Relaxed structures: I-42m Ag2BaGeS4(001) on Fm-3m PbSe(100)

2 cells of Ag2BaGeS4(001) on 5 of PbSe(100), with [1-10] along [01-3]; the film is strained by +0.9% and +0.9% in the plane and −1.0% along its normal. The learned potential PET-MAD placed the film on the substrate, for up to three pairs of terminations. DFT then relaxed up to 6 Å on each side of the interface, with the rest of the substrate held and the rest of the film rigid, and the same atoms of each slab alone.

The interface (24 Ag, 12 Ba, 12 Ge, 40 Pb, 48 S and 40 Se atoms), relaxed in r2SCAN+rVV10:
176
Lattice="4.3452 8.6904 0 -8.6904 4.3452 0 0 0 60.48" pbc="T T F"
Pb -2.178 2.171 6.894
Se -4.348 4.338 6.874
Se -0.002 4.338 6.874
Pb -6.523 6.516 6.894
Pb -2.178 6.516 6.894
Pb 2.167 6.516 6.894
Se -4.348 8.683 6.874
Se -0.003 8.683 6.874
Pb -2.178 10.861 6.894
Se -4.348 13.028 6.874
Se -2.177 2.169 9.779
Pb -4.349 4.345 9.771
Pb -0.003 4.345 9.771
Se -6.522 6.514 9.779
Se -2.177 6.514 9.779
Se 2.168 6.514 9.779
Pb -4.349 8.69 9.771
Pb -0.003 8.69 9.771
Pb 4.342 8.69 9.771
Se -2.177 10.859 9.779
Se 0 0 12.98
Pb -2.173 2.173 12.98
Se -4.345 4.345 12.98
Se 0 4.345 12.98
Pb -6.518 6.518 12.98
Pb -2.173 6.518 12.98
Pb 2.173 6.518 12.98
Se -4.345 8.69 12.98
Se 0 8.69 12.98
Pb -2.173 10.863 12.98
Pb 0 0 16.053
Se -2.173 2.173 16.053
Pb -4.345 4.345 16.053
Pb 0 4.345 16.053
Se -6.518 6.518 16.053
Se -2.173 6.518 16.053
Se 2.173 6.518 16.053
Pb -4.345 8.69 16.053
Pb 0 8.69 16.053
Se -2.173 10.863 16.053
Se 0 0 19.125
Pb -2.173 2.173 19.125
Se -4.345 4.345 19.125
Se 0 4.345 19.125
Pb -6.518 6.518 19.125
Pb -2.173 6.518 19.125
Pb 2.173 6.518 19.125
Se -4.345 8.69 19.125
Se 0 8.69 19.125
Pb -2.173 10.863 19.125
Pb 0 0 22.198
Se -2.173 2.173 22.198
Pb -4.345 4.345 22.198
Pb 0 4.345 22.198
Se -6.518 6.518 22.198
Se -2.173 6.518 22.198
Se 2.173 6.518 22.198
Pb -4.345 8.69 22.198
Pb 0 8.69 22.198
Se -2.173 10.863 22.198
Se -0.007 0.008 25.334
Se 0.02 4.322 25.337
Pb -2.171 6.48 25.346
Pb 2.179 6.51 25.286
Se -4.349 8.658 25.338
Se 0.016 8.708 25.336
Pb -2.162 10.885 25.348
Pb -2.161 2.202 25.398
Se -4.339 4.337 25.44
Pb -6.518 6.471 25.4
Se 2.18 6.51 28.143
Pb 0.013 8.643 28.209
Pb -4.344 8.715 28.212
Pb 0.054 4.41 28.303
Se -2.12 6.584 28.256
Se -2.207 10.784 28.261
Pb -4.384 12.946 28.301
Se -2.099 2.216 28.465
Pb -4.338 4.329 28.502
Se -6.571 6.457 28.469
Ag -5.43 7.445 31.022
Ag 1.128 9.919 31.014
S 1.463 4.729 31.24
S -3.502 5.973 31.249
S 2.926 8.29 31.24
S -5.147 2.698 31.25
Ge 2.195 6.509 32.365
Ba 0.025 2.162 32.514
Ge -4.323 4.335 32.487
Ba -2.149 8.68 32.475
S 0.528 7.274 33.648
S -4.826 10.089 33.646
S -2.662 3.508 33.734
S -5.981 5.164 33.738
Ag -5.407 7.643 34.197
Ag 1.111 9.721 34.191
Ag -1.073 5.418 34.587
Ag -3.225 11.943 34.589
S -0.804 0.519 35.173
S 0.852 3.807 35.172
S -2.976 7.049 35.157
S -1.321 10.312 35.155
Ge 0.025 2.163 36.411
Ba -4.321 4.335 36.412
Ba 2.197 6.508 36.412
Ge -2.148 8.681 36.411
S -1.62 2.986 37.657
S -7.018 5.688 37.655
S -0.5 7.861 37.655
S -3.793 9.504 37.657
Ag -1.064 5.427 38.391
Ag -5.408 7.598 38.392
Ag 1.11 9.771 38.392
Ag -3.237 11.944 38.391
S -5.146 2.689 39.13
S 1.371 4.861 39.13
S -3.502 5.983 39.126
S 3.015 8.156 39.126
Ba 0.024 2.163 40.373
Ge -4.32 4.336 40.371
Ge 2.197 6.508 40.371
Ba -2.149 8.68 40.373
S -2.672 3.516 41.616
S -5.965 5.159 41.617
S 0.552 7.331 41.617
S -4.845 10.034 41.616
Ag -1.063 5.425 42.353
Ag -5.409 7.599 42.352
Ag 1.108 9.772 42.352
Ag -3.236 11.943 42.353
S -0.801 0.516 43.091
S 0.843 3.811 43.087
S -2.974 7.034 43.091
S -1.33 10.328 43.087
Ge 0.025 2.163 44.332
Ba -4.321 4.335 44.333
Ba 2.197 6.508 44.333
Ge -2.148 8.681 44.332
S -1.62 2.986 45.578
S -7.018 5.688 45.576
S -0.5 7.861 45.576
S -3.793 9.504 45.578
Ag -1.064 5.427 46.312
Ag -5.408 7.598 46.314
Ag 1.11 9.771 46.314
Ag -3.237 11.944 46.312
S -3.502 5.983 47.047
S 3.015 8.156 47.047
S -5.146 2.689 47.051
S 1.371 4.861 47.051
Ba 0.024 2.163 48.294
Ge -4.32 4.336 48.292
Ge 2.197 6.508 48.292
Ba -2.149 8.68 48.294
S -2.658 3.529 49.518
S -5.975 5.149 49.522
S 0.543 7.322 49.522
S -4.831 10.046 49.518
Ag -5.401 7.599 50.274
Ag 1.117 9.772 50.274
Ag -1.056 5.426 50.372
Ag -3.229 11.943 50.372
S -0.837 0.554 51.071
S 0.893 3.773 51.055
S -3.01 7.072 51.071
S -1.279 10.291 51.055
Ba -4.314 4.332 52.137
Ba 2.204 6.505 52.137
Ge 0.032 2.168 52.373
Ge -2.14 8.686 52.373
Ag -1.051 5.432 53.434
Ag -3.224 11.95 53.434
S -1.607 3.12 53.537
S -7.012 5.572 53.534
S -0.494 7.745 53.534
S -3.78 9.638 53.537

The strained slab of I-42m Ag2BaGeS4(001) alone (24 Ag, 12 Ba, 12 Ge and 48 S atoms), relaxed in r2SCAN+rVV10:
96
Lattice="4.3452 8.6904 0 -8.6904 4.3452 0 0 0 35.84" pbc="T T F"
S -5.072 2.598 6.734
S 1.446 4.772 6.734
S -3.582 6.086 6.742
S 2.936 8.259 6.74
Ag -5.412 7.601 6.842
Ag 1.105 9.775 6.84
Ge -4.322 4.337 7.899
Ge 2.196 6.511 7.898
Ba 0.031 2.157 8.136
Ba -2.142 8.675 8.136
S -2.658 3.568 9.203
S -5.971 5.104 9.217
S 0.547 7.277 9.218
S -4.832 10.086 9.202
Ag -5.401 7.599 9.907
Ag 1.117 9.772 9.906
Ag -1.057 5.421 9.992
Ag -3.23 11.938 9.993
S -0.81 0.517 10.756
S 0.87 3.805 10.753
S -2.983 7.035 10.756
S -1.302 10.323 10.753
Ge 0.034 2.16 11.98
Ba -4.312 4.332 11.981
Ba 2.205 6.505 11.981
Ge -2.139 8.678 11.98
S -1.611 2.983 13.226
S -7.009 5.685 13.224
S -0.491 7.858 13.224
S -3.784 9.501 13.226
Ag -1.055 5.424 13.961
Ag -5.399 7.595 13.962
Ag 1.118 9.768 13.962
Ag -3.228 11.941 13.961
S -5.138 2.686 14.699
S 1.38 4.858 14.699
S -3.494 5.98 14.695
S 3.024 8.153 14.695
Ba 0.033 2.16 15.942
Ge -4.312 4.333 15.941
Ge 2.206 6.505 15.941
Ba -2.14 8.677 15.942
S -2.664 3.513 17.185
S -5.957 5.156 17.187
S 0.561 7.328 17.187
S -4.836 10.03 17.185
Ag -1.054 5.422 17.922
Ag -5.401 7.596 17.921
Ag 1.117 9.769 17.921
Ag -3.227 11.94 17.922
S -0.792 0.513 18.66
S 0.852 3.808 18.656
S -2.965 7.031 18.66
S -1.321 10.325 18.656
Ge 0.034 2.16 19.901
Ba -4.312 4.332 19.902
Ba 2.205 6.505 19.902
Ge -2.139 8.678 19.901
S -1.611 2.983 21.147
S -7.009 5.685 21.145
S -0.491 7.858 21.145
S -3.784 9.501 21.147
Ag -1.055 5.424 21.882
Ag -5.399 7.595 21.883
Ag 1.118 9.768 21.883
Ag -3.228 11.941 21.882
S -5.138 2.686 22.62
S 1.38 4.858 22.62
S -3.494 5.98 22.616
S 3.024 8.153 22.616
Ba 0.033 2.16 23.863
Ge -4.312 4.333 23.862
Ge 2.206 6.505 23.862
Ba -2.14 8.677 23.863
S -2.65 3.526 25.087
S -5.967 5.146 25.091
S 0.551 7.319 25.091
S -4.822 10.043 25.087
Ag -5.392 7.596 25.843
Ag 1.126 9.769 25.843
Ag -1.047 5.423 25.942
Ag -3.22 11.94 25.942
S -0.828 0.551 26.64
S 0.902 3.77 26.624
S -3.001 7.069 26.64
S -1.271 10.288 26.624
Ba -4.305 4.329 27.706
Ba 2.213 6.502 27.706
Ge 0.041 2.165 27.943
Ge -2.131 8.683 27.943
Ag -1.043 5.429 29.003
Ag -3.215 11.947 29.003
S -1.598 3.118 29.106
S -7.003 5.569 29.103
S -0.485 7.742 29.103
S -3.771 9.635 29.106
